Relaxed crystal structures

YNi (Cmcm), relaxed in PBE:
{"group": "Cmcm", "cell": {"a": 3.788, "b": 10.308, "c": 4.157}, "sites": [["Y", "4c", 0, 0.1398, 0.25], ["Ni", "4c", 0, 0.4295, 0.25]]}

YSe (P63/mmc), relaxed in r2SCAN:
{"group": "P6_3/mmc", "cell": {"a": 3.936, "c": 7.24}, "sites": [["Se", "2a", 0, 0, 0], ["Y", "2c", "1/3", "2/3", 0.25]]}

YSe (P-6m2), relaxed in r2SCAN:
{"group": "P-6m2", "cell": {"a": 3.864, "c": 3.804}, "sites": [["Y", "1a", 0, 0, 0], ["Se", "1d", "1/3", "2/3", 0.5]]}

YTh (P-6m2), relaxed in r2SCAN:
{"group": "P-6m2", "cell": {"a": 3.581, "c": 5.873}, "sites": [["Y", "1a", 0, 0, 0], ["Th", "1d", "1/3", "2/3", 0.5]]}

YTh (P4/mmm), relaxed in r2SCAN:
{"group": "P4/mmm", "cell": {"a": 3.577, "c": 5.082}, "sites": [["Y", "1a", 0, 0, 0], ["Th", "1d", 0.5, 0.5, 0.5]]}

YTh (R-3m), relaxed in r2SCAN:
{"group": "R-3m", "cell": {"a": 3.589, "c": 17.308}, "sites": [["Y", "3a", 0, 0, 0], ["Th", "3b", 0, 0, 0.5]]}
